Relaxed structures from a DFT study of an O vacancy holding one H in amorphous In-Zn oxide (In:Zn = 1:3)

They can include metastable forms and reference structures, such as a clean host or a free molecule. Learned potentials proposed many of the starting structures, and made any amorphous part.

A periodic cell (HIn18O80Zn54, charge +1), relaxed in r2SCAN:
153
Lattice="12.3486 0 0 0 12.3486 0 0 0 12.3486" pbc="T T T"
Zn 2.739 0.59 0.006
O 7.396 10.853 0.057
O 3.24 5.286 0.203
O 5.929 6.895 0.158
In 0.015 11.635 0.16
In 5.576 1.946 0.256
In 7.067 8.705 0.339
O 11.06 10.043 0.282
In 11.649 2.317 0.384
O 0.898 7.558 0.454
O 4.556 0.007 0.585
O 3.472 2.562 0.568
O 0.955 1.026 0.925
O 8.975 7.954 1.067
Zn 0.008 5.916 1.191
Zn 4.357 6.553 1.21
O 0.485 4.004 1.325
O 8.12 5.12 1.443
Zn 3.983 4.118 1.633
Zn 9.805 4.133 1.613
H 5.594 4.218 1.63
O 3.347 8.206 1.578
O 7.172 2.024 1.707
Zn 9.937 9.596 1.743
Zn 9.076 1.089 2.032
Zn 7.053 11.162 2.006
O 9.014 11.48 2.011
Zn 1.444 8.311 2.138
O 10.473 2.383 2.188
In 1.648 2.516 2.425
Zn 7.006 3.885 2.446
O 6.588 9.189 2.429
Zn 4 12.01 2.4
Zn 8.936 6.615 2.536
O 0.113 6.867 3.054
O 10.2 5.162 3.242
O 4.789 6.322 3.243
In 4.679 8.562 3.174
O 5.874 12.078 3.199
O 2.645 0.813 3.295
O 3.267 3.646 3.348
O 0.825 9.679 3.29
O 11.661 12.317 3.369
O 3.756 10.442 3.497
Zn 6.88 1.291 3.617
O 9.933 9.435 3.633
Zn 1.051 11.726 3.775
Zn 11.263 1.762 3.944
Zn 7.963 9.085 3.943
Zn 9.973 11.518 3.938
O 8.724 1.056 4.042
In 12.184 5.056 4.115
O 0.471 3.012 4.171
O 8.14 7.179 4.222
O 7.293 4.449 4.274
Zn 6.434 6.271 4.297
Zn 3.819 2.044 4.385
In 11.686 8.444 4.36
Zn 3.562 5.287 4.506
Zn 2.38 9.528 4.739
Zn 5.2 11.024 4.723
Zn 9.224 4.563 4.896
O 5.696 2.008 4.995
O 3.863 8.269 5.093
O 1.712 5.282 5.237
O 6.722 9.886 5.284
O 1.659 11.247 5.576
Zn 1.584 3.349 5.837
O 0.925 8.505 5.787
Zn 8.869 1.453 5.913
O 10.872 1.65 5.887
O 10.964 4.794 5.883
O 9.683 11.284 5.865
O 10.419 7.849 6.019
In 6.453 3.689 6.059
O 2.995 2.055 6.16
O 4.505 4.55 6.188
O 6.364 6.872 6.203
Zn 5.421 8.642 6.197
Zn 1.615 6.841 6.416
Zn 8.306 7.526 6.375
Zn 2.739 0.136 6.549
Zn 5.651 0.759 6.493
O 8.555 3.377 6.486
O 4.566 11.531 6.514
Zn 7.855 10.906 6.571
Zn 10.2 9.576 6.849
Zn 10.992 0.018 6.973
O 7.55 0.47 7.014
Zn 0.888 10.13 6.95
In 11.295 3.164 7.273
Zn 10.753 6.278 7.257
Zn 3.84 3.107 7.617
In 5.025 6.114 7.617
O 8.387 9.278 7.593
O 11.551 10.668 7.725
O 1.014 3.333 7.794
O 2.965 6.475 7.837
O 8.795 6.328 7.868
O 0.24 6.429 7.904
O 6.446 4.256 8.134
O 4.899 8.691 8.059
O 5.171 1.665 8.153
Zn 5.064 10.593 8.246
O 2.051 0.146 8.344
O 11.182 1.34 8.532
In 8.522 4.289 8.499
Zn 1.71 5.092 8.587
O 1.616 9.35 8.61
O 10.597 4.408 8.805
Zn 3.169 8.202 8.761
Zn 0.188 7.994 8.89
In 7.054 0.921 9.06
In 0.793 1.488 9.333
O 6.676 11.158 9.255
Zn 3.958 0.889 9.44
O 3.604 3.968 9.381
Zn 7.667 6.925 9.376
Zn 8.2 9.899 9.462
O 5.748 6.358 9.591
O 8.553 2.264 9.652
Zn 11.145 10.604 9.657
O 4.028 11.264 9.802
Zn 5.469 4.301 9.904
In 1.983 10.959 9.891
Zn 10.075 0.946 10.096
O 11.329 8.73 10.069
O 9.405 11.376 10.089
O 0.154 11.873 10.385
O 1.224 5.29 10.495
O 2.577 1.516 10.616
O 8.367 5.427 10.634
In 11.485 4.702 10.662
O 3.099 8.032 10.739
O 8.05 8.328 10.697
O 5.845 0.994 10.78
Zn 5.031 7.648 10.797
O 0.264 2.864 10.889
In 2.433 3.601 11.245
In 5.638 11.292 11.243
Zn 8.387 3.406 11.252
O 6.392 3.642 11.506
Zn 2.109 6.632 11.581
Zn 9.312 7.008 11.607
O 5.183 9.355 11.818
Zn 11.761 8.315 11.86
O 10.118 3.639 12.037
O 11.069 6.316 11.976
O 10.522 0.61 12.056
O 2.055 10.882 12.101
Zn 9.263 11.393 12.108
Zn 7.018 5.392 12.193
Zn 3.253 9.356 12.31

A periodic cell (HIn18O80Zn54, charge +1), relaxed in HSE06:
153
Lattice="12.3486 0 0 0 12.3486 0 0 0 12.3486" pbc="T T T"
Zn 2.742 0.604 0.006
O 7.405 10.844 0.052
In 0.025 11.641 0.121
In 5.583 1.946 0.245
O 3.234 5.285 0.209
O 5.934 6.902 0.153
In 7.071 8.706 0.33
O 11.081 10.056 0.3
In 11.652 2.309 0.382
O 3.506 2.566 0.525
O 0.893 7.542 0.461
O 4.559 0.012 0.581
O 0.949 1.018 0.93
O 8.969 7.955 1.069
Zn 0.006 5.906 1.196
Zn 4.36 6.556 1.208
O 0.479 3.984 1.338
O 8.126 5.111 1.439
Zn 3.959 4.101 1.625
Zn 9.805 4.118 1.611
H 5.579 4.272 1.596
O 3.349 8.214 1.57
O 7.141 2.033 1.719
Zn 9.933 9.6 1.745
Zn 7.051 11.155 1.999
O 9.01 11.483 2.015
Zn 9.065 1.092 2.055
Zn 1.445 8.302 2.135
O 10.476 2.369 2.178
In 1.617 2.509 2.446
Zn 6.981 3.901 2.436
O 6.581 9.183 2.417
Zn 4.012 12.022 2.403
Zn 8.924 6.602 2.541
O 0.094 6.852 3.07
O 10.197 5.144 3.248
O 4.782 6.335 3.241
In 4.674 8.575 3.155
O 5.879 12.073 3.202
O 2.644 0.827 3.284
O 3.245 3.642 3.337
O 0.83 9.661 3.298
O 11.667 12.323 3.423
O 3.758 10.445 3.483
Zn 6.868 1.29 3.623
O 9.945 9.431 3.635
Zn 1.055 11.714 3.785
Zn 7.959 9.076 3.934
Zn 9.98 11.51 3.942
O 8.714 1.073 4.048
Zn 11.247 1.765 3.962
In 12.169 5.053 4.129
O 0.455 3.02 4.178
O 8.132 7.178 4.226
O 7.271 4.454 4.269
Zn 6.423 6.277 4.31
Zn 3.81 2.056 4.388
In 11.695 8.441 4.359
Zn 3.551 5.285 4.493
Zn 2.387 9.527 4.741
Zn 5.197 11.013 4.72
Zn 9.215 4.554 4.893
O 5.69 2.018 5.004
O 3.888 8.291 5.07
O 1.702 5.285 5.229
O 6.726 9.885 5.281
O 1.675 11.242 5.584
Zn 1.579 3.354 5.839
O 0.926 8.499 5.785
Zn 8.859 1.454 5.921
O 10.854 1.671 5.911
O 10.963 4.786 5.892
O 9.675 11.3 5.871
In 6.446 3.7 6.048
O 10.429 7.86 6.009
O 2.991 2.06 6.161
O 4.508 4.555 6.185
O 6.355 6.869 6.219
Zn 5.423 8.64 6.202
Zn 1.6 6.832 6.423
Zn 8.299 7.53 6.392
Zn 5.65 0.777 6.507
O 8.533 3.388 6.473
O 4.579 11.543 6.512
Zn 2.746 0.136 6.559
Zn 7.852 10.91 6.566
Zn 10.189 9.587 6.836
Zn 0.892 10.12 6.947
Zn 10.999 0.021 6.975
O 7.543 0.474 7.028
Zn 10.757 6.289 7.237
In 11.301 3.167 7.29
Zn 3.851 3.108 7.615
In 5.019 6.106 7.615
O 8.387 9.282 7.592
O 11.555 10.661 7.711
O 1.007 3.34 7.791
O 2.969 6.474 7.832
O 8.803 6.319 7.869
O 0.234 6.436 7.916
O 6.454 4.255 8.119
O 4.896 8.709 8.056
O 5.171 1.67 8.173
Zn 5.063 10.605 8.255
O 2.063 0.163 8.355
O 11.204 1.34 8.536
In 8.523 4.286 8.471
Zn 1.703 5.098 8.595
O 1.632 9.361 8.616
O 10.583 4.377 8.826
Zn 3.178 8.2 8.761
Zn 0.21 8.006 8.899
In 7.046 0.921 9.064
In 0.796 1.488 9.343
O 6.679 11.168 9.264
O 3.608 3.966 9.384
Zn 7.667 6.907 9.384
Zn 3.957 0.889 9.455
Zn 8.198 9.9 9.466
O 8.546 2.255 9.635
O 5.743 6.355 9.572
Zn 11.156 10.598 9.644
O 4.032 11.271 9.815
Zn 5.48 4.298 9.893
In 1.994 10.971 9.882
Zn 10.076 0.942 10.085
O 11.352 8.732 10.081
O 9.419 11.368 10.087
O 0.168 11.87 10.366
O 1.222 5.276 10.501
O 2.568 1.526 10.615
O 8.358 5.422 10.64
In 11.488 4.686 10.668
O 3.11 8.015 10.738
O 8.048 8.319 10.697
O 5.867 0.984 10.792
Zn 5.041 7.643 10.797
O 0.269 2.861 10.895
Zn 8.398 3.412 11.224
In 2.443 3.603 11.235
In 5.646 11.294 11.247
O 6.399 3.634 11.5
Zn 2.109 6.624 11.587
Zn 9.305 6.986 11.621
O 5.196 9.363 11.808
Zn 11.759 8.316 11.873
O 10.545 0.606 12.042
O 10.127 3.627 12.033
O 11.071 6.301 11.97
O 2.053 10.88 12.078
Zn 9.278 11.392 12.103
Zn 7.002 5.38 12.203
Zn 3.264 9.354 12.291

A periodic cell (In18O81Zn54), relaxed in r2SCAN:
153
Lattice="12.3486 0 0 0 12.3486 0 0 0 12.3486" pbc="T T T"
Zn 2.706 0.582 0.017
O 7.344 10.864 0.134
O 3.474 5.174 0.229
O 6.027 6.842 0.212
In 12.33 11.584 0.158
In 5.805 1.825 0.285
In 11.654 2.262 0.4
In 7.077 8.704 0.353
O 7.911 1.397 0.503
O 0.999 7.447 0.479
O 4.568 0.036 0.564
O 3.168 2.519 0.637
O 11.393 9.845 0.562
O 0.914 0.949 0.959
O 8.97 7.946 1.069
Zn 0 5.901 1.223
O 0.427 3.998 1.338
Zn 4.449 6.481 1.279
Zn 4.15 3.92 1.648
O 8.126 5.013 1.586
O 3.391 8.156 1.575
Zn 9.908 4.109 1.692
Zn 9.897 9.639 1.667
Zn 9.035 1.127 2.147
O 5.777 2.871 2.12
Zn 1.463 8.294 2.135
Zn 7.074 11.16 2.089
O 10.557 2.315 2.24
O 9.012 11.489 2.271
In 1.693 2.545 2.368
O 6.598 9.198 2.446
Zn 3.993 12.04 2.378
Zn 8.941 6.619 2.563
Zn 7.335 3.805 2.831
O 0.156 6.831 3.087
In 4.684 8.577 3.163
O 5.863 12.123 3.204
O 2.675 0.843 3.324
O 10.212 5.176 3.304
O 4.823 6.283 3.275
O 3.253 3.712 3.37
O 0.91 9.612 3.359
O 11.786 12.266 3.422
Zn 6.395 1.528 3.531
O 3.755 10.46 3.469
O 9.998 9.303 3.583
O 8.237 2.002 3.768
Zn 1.207 11.7 3.756
Zn 11.404 1.724 3.934
Zn 7.998 9.105 3.949
Zn 10.239 11.282 3.895
In 12.206 5.035 4.147
O 0.532 3.014 4.195
O 8.132 7.213 4.246
Zn 6.407 6.345 4.393
In 11.736 8.384 4.4
Zn 3.72 2.151 4.477
O 7.318 4.614 4.575
Zn 3.557 5.284 4.561
Zn 5.158 11.041 4.717
Zn 2.379 9.477 4.819
Zn 9.234 4.676 5.037
O 3.892 8.269 5.08
O 5.571 2.105 5.181
O 1.702 5.302 5.323
O 6.701 9.918 5.255
O 1.722 11.219 5.58
Zn 8.726 1.62 5.664
O 9.666 11.249 5.741
O 10.712 1.636 5.775
Zn 1.516 3.377 5.938
O 10.988 4.821 5.929
O 0.897 8.537 5.91
O 10.414 7.804 6.049
Zn 5.42 8.693 6.217
O 2.93 2.084 6.269
In 6.488 3.707 6.255
O 4.512 4.598 6.286
O 6.353 6.947 6.29
Zn 8.305 7.517 6.421
Zn 5.653 0.734 6.523
Zn 1.549 6.85 6.517
Zn 7.86 10.922 6.515
O 4.548 11.531 6.52
Zn 2.744 0.152 6.58
O 8.636 3.389 6.685
Zn 10.194 9.544 6.826
Zn 10.865 0.013 6.912
O 7.594 0.498 6.911
Zn 0.877 10.281 7.049
In 11.089 3.139 7.26
Zn 10.718 6.259 7.368
O 8.376 9.321 7.576
Zn 3.875 3.133 7.661
In 4.984 6.182 7.68
O 11.444 10.676 7.746
O 0.87 3.338 7.833
O 8.774 6.331 7.927
O 2.907 6.456 7.928
O 0.191 6.459 8.024
O 4.803 8.689 8.056
O 5.239 1.688 8.161
Zn 5.008 10.587 8.25
O 1.734 12.325 8.199
O 6.458 4.281 8.272
O 11.13 1.322 8.442
Zn 1.618 5.082 8.649
O 1.567 9.367 8.693
In 8.504 4.311 8.781
Zn 3.1 8.196 8.843
O 10.595 4.417 8.865
Zn 0.108 8.075 8.938
In 7.149 0.879 9.024
In 0.763 1.498 9.232
O 6.641 11.151 9.22
Zn 7.642 6.961 9.426
O 3.609 3.898 9.457
Zn 8.186 9.93 9.456
Zn 4.137 1.015 9.593
O 5.73 6.373 9.636
O 8.575 2.239 9.736
Zn 11.032 10.631 9.702
O 4.002 11.335 9.765
In 1.96 11.04 9.905
Zn 5.452 4.323 10.018
Zn 10.165 0.959 10.074
O 9.28 11.497 10.078
O 11.23 8.753 10.155
O 0.086 11.851 10.39
O 2.537 1.416 10.536
O 1.242 5.213 10.587
O 5.84 0.973 10.722
In 11.462 4.666 10.733
O 8.406 5.534 10.682
O 8.037 8.404 10.701
O 3.109 7.955 10.798
O 0.218 2.788 10.865
Zn 5.034 7.584 10.906
In 5.601 11.264 11.234
In 2.394 3.508 11.266
Zn 8.379 2.887 11.608
O 6.396 3.635 11.577
Zn 9.372 7.106 11.565
Zn 2.233 6.492 11.672
O 5.177 9.336 11.833
Zn 11.878 8.264 11.885
O 10.573 0.561 12.033
O 11.089 6.325 12
O 10.12 3.626 12.109
O 2.087 10.88 12.088
Zn 8.838 12.005 12.084
Zn 7.177 5.317 12.242
Zn 3.226 9.317 12.316

A periodic cell (HIn18O80Zn54, net moment 1 μB), relaxed in r2SCAN:
153
Lattice="12.3486 0 0 0 12.3486 0 0 0 12.3486" pbc="T T T"
O 7.341 10.856 0.126
O 3.319 5.243 0.173
O 6.01 6.841 0.176
In -0.001 11.599 0.175
In 5.716 1.849 0.302
In 11.681 2.292 0.386
In 7.072 8.696 0.351
O 7.858 1.421 0.539
O 0.982 7.46 0.474
O 11.381 9.862 0.533
O 3.459 2.512 0.563
O 4.57 12.329 0.573
O 0.98 0.992 0.929
O 8.964 7.925 1.071
Zn 0.038 5.869 1.206
Zn 4.429 6.501 1.236
O 0.556 3.97 1.273
O 8.092 5.004 1.542
Zn 4.037 4.046 1.599
H 5.59 4.473 1.625
O 3.394 8.172 1.573
Zn 9.794 4.046 1.686
Zn 9.898 9.623 1.655
Zn 9.081 1.103 2.12
Zn 1.464 8.298 2.121
Zn 7.065 11.173 2.079
O 10.584 2.327 2.214
O 9.026 11.452 2.197
In 1.692 2.509 2.402
O 6.591 9.207 2.443
Zn 4.022 12.034 2.393
Zn 6.839 3.986 2.599
Zn 8.935 6.579 2.554
O 0.141 6.816 3.072
In 4.679 8.573 3.183
O 5.901 12.201 3.202
O 2.674 0.82 3.315
O 3.3 3.656 3.342
O 10.194 5.127 3.28
O 4.789 6.34 3.3
O 0.916 9.621 3.342
O 11.76 12.274 3.378
Zn 6.654 1.573 3.502
O 3.798 10.472 3.495
O 9.994 9.313 3.581
Zn 1.166 11.695 3.757
O 8.484 1.666 3.92
Zn 11.354 1.723 3.943
Zn 7.999 9.082 3.927
Zn 10.194 11.305 3.888
In 12.181 5.032 4.149
O 0.52 3.006 4.176
O 8.125 7.186 4.231
Zn 3.788 2.079 4.444
O 7.251 4.514 4.41
Zn 6.406 6.321 4.388
In 11.732 8.387 4.377
Zn 3.562 5.272 4.54
Zn 5.225 11.072 4.708
Zn 2.391 9.506 4.81
Zn 9.207 4.488 4.927
O 5.64 2.054 5.107
O 3.883 8.296 5.114
O 1.712 5.282 5.285
O 6.727 9.907 5.255
O 1.697 11.233 5.581
Zn 8.812 1.477 5.803
O 10.815 1.613 5.831
O 9.689 11.267 5.762
Zn 1.549 3.351 5.894
O 10.962 4.774 5.9
O 0.902 8.529 5.873
O 10.415 7.807 6.028
O 2.966 2.064 6.223
In 6.488 3.684 6.189
O 4.518 4.569 6.247
Zn 5.434 8.687 6.221
O 6.358 6.923 6.274
Zn 8.32 7.493 6.389
Zn 5.679 0.731 6.511
Zn 1.577 6.846 6.468
Zn 7.879 10.892 6.533
O 4.566 11.526 6.514
Zn 2.757 0.138 6.583
O 8.6 3.364 6.605
Zn 10.202 9.538 6.831
Zn 10.949 12.341 6.945
O 7.592 0.446 6.986
Zn 0.878 10.236 7.024
In 11.172 3.135 7.266
Zn 10.715 6.235 7.307
Zn 3.875 3.115 7.642
O 8.392 9.297 7.591
In 5.001 6.141 7.663
O 0.928 3.322 7.807
O 11.466 10.65 7.763
O 8.778 6.311 7.898
O 2.927 6.453 7.887
O 0.197 6.445 7.952
O 5.226 1.671 8.149
O 4.845 8.691 8.068
O 6.457 4.258 8.225
O 1.78 12.339 8.223
Zn 5.022 10.593 8.252
O 11.154 1.321 8.479
Zn 1.627 5.081 8.604
In 8.507 4.291 8.729
O 1.568 9.344 8.663
O 10.598 4.403 8.835
Zn 3.122 8.198 8.793
Zn 0.109 8.035 8.909
In 7.12 0.876 9.057
In 0.781 1.486 9.266
O 6.647 11.139 9.252
O 3.62 3.912 9.427
Zn 7.662 6.957 9.4
Zn 8.198 9.923 9.47
Zn 4.116 0.996 9.581
O 5.745 6.354 9.618
O 8.571 2.23 9.724
Zn 11.051 10.608 9.725
O 3.998 11.324 9.769
In 1.959 10.997 9.896
Zn 5.468 4.294 9.986
Zn 10.154 0.944 10.085
O 11.252 8.723 10.137
O 9.309 11.468 10.116
O 0.102 11.845 10.402
O 1.21 5.234 10.521
O 2.548 1.454 10.559
O 8.421 5.519 10.644
O 5.808 0.977 10.738
In 11.443 4.669 10.71
O 8.046 8.383 10.702
O 3.108 7.996 10.756
O 0.238 2.813 10.86
Zn 5.034 7.595 10.857
In 5.608 11.258 11.236
In 2.417 3.553 11.257
Zn 8.361 2.865 11.601
O 6.403 3.615 11.559
Zn 2.163 6.556 11.577
Zn 9.369 7.082 11.572
O 5.182 9.326 11.818
Zn 11.856 8.261 11.886
O 11.091 6.305 12.01
O 10.582 0.573 12.057
O 10.112 3.611 12.089
O 2.086 10.877 12.086
Zn 8.868 11.965 12.123
Zn 7.169 5.332 12.174
Zn 2.744 0.565 12.343
Zn 3.242 9.324 12.311

A periodic cell (HIn18O80Zn54, net moment 1 μB), relaxed in HSE06:
153
Lattice="12.3486 0 0 0 12.3486 0 0 0 12.3486" pbc="T T T"
O 7.343 10.848 0.114
In 0.009 11.603 0.138
O 3.309 5.242 0.187
O 6.011 6.851 0.168
In 5.711 1.845 0.279
In 7.076 8.697 0.341
In 11.68 2.283 0.387
O 7.845 1.415 0.536
O 3.507 2.512 0.523
O 0.974 7.446 0.483
O 11.402 9.88 0.549
O 4.573 12.329 0.57
O 0.973 0.984 0.936
O 8.959 7.93 1.07
Zn 0.036 5.859 1.211
Zn 4.432 6.503 1.234
O 0.547 3.951 1.296
O 8.097 5.003 1.535
Zn 4.015 4.028 1.6
H 5.569 4.509 1.597
O 3.396 8.181 1.564
Zn 9.791 4.031 1.689
Zn 9.908 9.624 1.657
Zn 9.075 1.099 2.116
Zn 1.469 8.294 2.118
Zn 7.06 11.173 2.062
O 10.584 2.313 2.207
O 9.021 11.446 2.196
In 1.657 2.501 2.429
O 6.584 9.204 2.429
Zn 4.034 12.052 2.399
Zn 6.813 4.03 2.59
Zn 8.925 6.57 2.559
O 0.117 6.799 3.088
In 4.677 8.585 3.16
O 5.907 12.195 3.205
O 2.668 0.831 3.308
O 3.273 3.652 3.335
O 10.188 5.108 3.289
O 4.789 6.35 3.297
O 0.916 9.606 3.348
O 11.757 12.282 3.448
Zn 6.671 1.55 3.54
O 3.8 10.475 3.478
O 10.006 9.313 3.583
Zn 1.161 11.686 3.775
O 8.502 1.657 3.927
Zn 7.993 9.078 3.914
Zn 10.183 11.303 3.893
Zn 11.327 1.731 3.963
O 0.5 3.013 4.184
In 12.166 5.027 4.162
O 8.118 7.191 4.233
Zn 3.785 2.091 4.441
O 7.234 4.52 4.405
Zn 6.398 6.33 4.406
In 11.737 8.382 4.37
Zn 3.554 5.274 4.525
Zn 5.221 11.055 4.702
Zn 2.399 9.501 4.801
Zn 9.202 4.471 4.927
O 5.638 2.071 5.113
O 3.91 8.314 5.085
O 1.703 5.282 5.276
O 6.732 9.906 5.253
O 1.707 11.22 5.596
Zn 8.807 1.487 5.819
O 9.681 11.284 5.772
O 10.804 1.638 5.862
Zn 1.545 3.354 5.894
O 10.966 4.766 5.911
O 0.906 8.509 5.856
O 10.427 7.824 6.021
O 2.963 2.069 6.214
In 6.484 3.702 6.18
O 4.523 4.578 6.247
Zn 5.437 8.683 6.221
O 6.353 6.919 6.292
Zn 8.317 7.501 6.406
Zn 5.671 0.753 6.519
Zn 1.564 6.829 6.476
Zn 7.873 10.902 6.531
O 4.579 11.538 6.507
Zn 2.758 0.137 6.585
O 8.578 3.379 6.595
Zn 10.19 9.556 6.82
Zn 10.96 0 6.945
O 7.579 0.456 6.997
Zn 0.876 10.19 7.004
In 11.189 3.142 7.286
Zn 10.72 6.247 7.286
Zn 3.879 3.115 7.637
O 8.392 9.306 7.592
In 4.992 6.137 7.66
O 11.483 10.649 7.744
O 0.928 3.328 7.809
O 8.79 6.306 7.899
O 2.93 6.457 7.884
O 0.193 6.449 7.965
O 4.844 8.711 8.06
O 5.209 1.671 8.162
O 6.469 4.248 8.218
O 1.842 0.046 8.26
Zn 5.025 10.607 8.256
O 11.179 1.324 8.487
Zn 1.628 5.086 8.62
In 8.509 4.292 8.717
O 1.586 9.354 8.662
Zn 3.136 8.199 8.795
O 10.588 4.372 8.859
Zn 0.136 8.039 8.923
In 7.093 0.889 9.055
In 0.786 1.497 9.283
O 6.651 11.156 9.259
O 3.618 3.917 9.424
Zn 7.662 6.945 9.403
Zn 8.193 9.927 9.476
Zn 4.093 0.972 9.582
O 5.74 6.354 9.597
O 8.557 2.215 9.714
Zn 11.069 10.604 9.708
O 4.001 11.31 9.784
In 1.964 11.007 9.881
Zn 5.475 4.289 9.97
Zn 10.148 0.938 10.07
O 11.284 8.73 10.148
O 9.33 11.454 10.117
O 0.116 11.847 10.384
O 1.21 5.219 10.534
O 2.542 1.475 10.57
O 8.408 5.507 10.641
O 5.8 0.967 10.734
In 11.445 4.652 10.72
O 8.044 8.375 10.699
O 3.117 7.978 10.755
O 0.24 2.813 10.874
Zn 5.043 7.591 10.855
In 5.612 11.261 11.237
In 2.438 3.557 11.252
Zn 8.362 2.854 11.593
O 6.402 3.607 11.553
Zn 2.161 6.55 11.589
Zn 9.359 7.057 11.581
O 5.195 9.331 11.805
Zn 11.852 8.267 11.906
O 10.595 0.57 12.048
O 11.092 6.292 12.001
O 10.117 3.597 12.089
O 2.084 10.876 12.06
Zn 8.872 11.961 12.11
Zn 7.152 5.324 12.175
Zn 2.745 0.574 12.343
Zn 3.255 9.326 12.288

A periodic cell (HIn18O80Zn54, charge -1), relaxed in r2SCAN:
153
Lattice="12.3486 0 0 0 12.3486 0 0 0 12.3486" pbc="T T T"
Zn 2.653 0.641 0.05
O 3.436 5.166 0.147
O 7.238 10.862 0.07
O 5.981 6.858 0.156
In 12.301 11.611 0.193
In 5.824 1.963 0.307
In 7.027 8.722 0.325
O 7.885 1.387 0.427
In 11.612 2.327 0.483
O 0.985 7.443 0.477
O 11.401 9.837 0.532
O 4.519 0.13 0.572
O 2.959 2.583 0.681
O 0.846 0.967 1.016
O 8.934 7.965 1.053
Zn 12.259 5.946 1.221
Zn 4.433 6.399 1.262
Zn 4.289 3.751 1.521
O 0.309 4.071 1.533
O 7.954 5.064 1.535
O 3.369 8.119 1.557
Zn 9.661 4.08 1.709
Zn 9.907 9.639 1.663
O 9.006 11.426 1.947
Zn 7.035 11.187 2.027
Zn 9.03 1.074 2.087
Zn 1.442 8.291 2.135
O 10.431 2.362 2.299
In 1.679 2.577 2.422
O 6.577 9.221 2.432
Zn 4.006 12.094 2.386
Zn 6.685 3.942 2.504
Zn 8.852 6.614 2.516
H 7.528 2.497 2.638
O 0.061 6.885 3.085
In 4.664 8.576 3.13
O 5.901 12.234 3.164
O 2.649 0.833 3.338
O 3.391 3.651 3.301
O 10.12 5.182 3.263
O 4.819 6.311 3.252
O 0.907 9.652 3.324
O 11.677 12.258 3.439
O 3.813 10.488 3.451
O 9.94 9.442 3.605
Zn 6.925 1.414 3.707
Zn 1.108 11.743 3.761
Zn 7.978 9.126 3.925
Zn 11.323 1.711 3.973
In 12.154 5.009 4.038
Zn 9.981 11.47 3.974
O 8.714 0.793 4.112
O 0.506 2.989 4.204
O 8.118 7.228 4.227
Zn 3.834 2.077 4.42
O 7.215 4.535 4.374
Zn 6.41 6.335 4.369
In 11.685 8.475 4.373
Zn 3.567 5.244 4.48
Zn 5.226 11.099 4.673
Zn 2.388 9.536 4.765
Zn 9.174 4.598 4.929
O 5.706 2.025 5.093
O 3.874 8.302 5.058
O 1.703 5.29 5.211
O 6.728 9.953 5.266
O 1.692 11.245 5.577
O 0.896 8.545 5.848
Zn 8.882 1.45 5.917
O 10.883 1.615 5.898
Zn 1.556 3.376 5.878
O 10.968 4.792 5.86
O 9.738 11.217 5.928
O 10.399 7.843 6.024
O 2.983 2.088 6.192
In 6.481 3.707 6.152
O 4.508 4.583 6.225
O 6.339 6.969 6.246
Zn 5.403 8.728 6.186
Zn 1.557 6.84 6.408
Zn 8.303 7.533 6.371
Zn 5.68 0.739 6.541
O 8.599 3.357 6.532
O 4.552 11.55 6.49
Zn 2.735 0.167 6.575
Zn 7.889 10.903 6.572
Zn 10.206 9.53 6.921
Zn 0.894 10.223 7.01
Zn 11.003 12.329 7.02
O 7.58 0.453 7.05
In 11.208 3.17 7.264
Zn 10.72 6.258 7.256
Zn 3.853 3.143 7.625
In 4.987 6.174 7.621
O 8.36 9.278 7.635
O 0.952 3.356 7.812
O 8.777 6.306 7.84
O 2.913 6.477 7.845
O 11.52 10.619 7.832
O 0.194 6.467 7.924
O 4.808 8.734 8.028
O 1.766 0.046 8.229
O 5.199 1.708 8.15
O 6.47 4.289 8.178
Zn 5.006 10.626 8.249
O 11.158 1.349 8.519
Zn 1.627 5.124 8.61
In 8.507 4.313 8.715
O 1.579 9.361 8.672
O 10.599 4.411 8.834
Zn 3.116 8.198 8.796
Zn 0.113 8.061 8.884
In 7.083 0.913 9.093
In 0.759 1.517 9.312
Zn 7.668 7.001 9.345
O 6.605 11.18 9.282
O 3.599 3.946 9.409
Zn 8.146 9.97 9.492
Zn 4.082 1.043 9.58
O 5.742 6.4 9.572
O 8.589 2.24 9.673
O 3.968 11.369 9.749
Zn 11.044 10.594 9.766
Zn 5.454 4.333 9.929
In 1.936 11.03 9.897
Zn 10.152 0.938 10.111
O 11.236 8.698 10.13
O 9.313 11.455 10.15
O 0.083 11.861 10.419
O 1.19 5.267 10.53
O 2.524 1.489 10.569
O 8.46 5.59 10.592
O 5.758 1.042 10.749
In 11.412 4.692 10.728
O 8.008 8.41 10.685
O 3.078 7.961 10.751
O 0.201 2.847 10.939
Zn 5.008 7.595 10.859
In 2.374 3.584 11.246
In 5.51 11.319 11.266
O 6.508 3.671 11.403
Zn 8.398 2.871 11.544
Zn 9.367 7.168 11.534
Zn 2.213 6.509 11.652
O 5.114 9.35 11.803
Zn 11.895 8.267 11.863
O 11.058 6.349 11.993
O 10.566 0.616 12.061
O 10.077 3.66 12.13
Zn 7.176 5.378 12.103
O 2.073 10.895 12.086
Zn 8.849 11.93 12.149
Zn 3.189 9.306 12.309
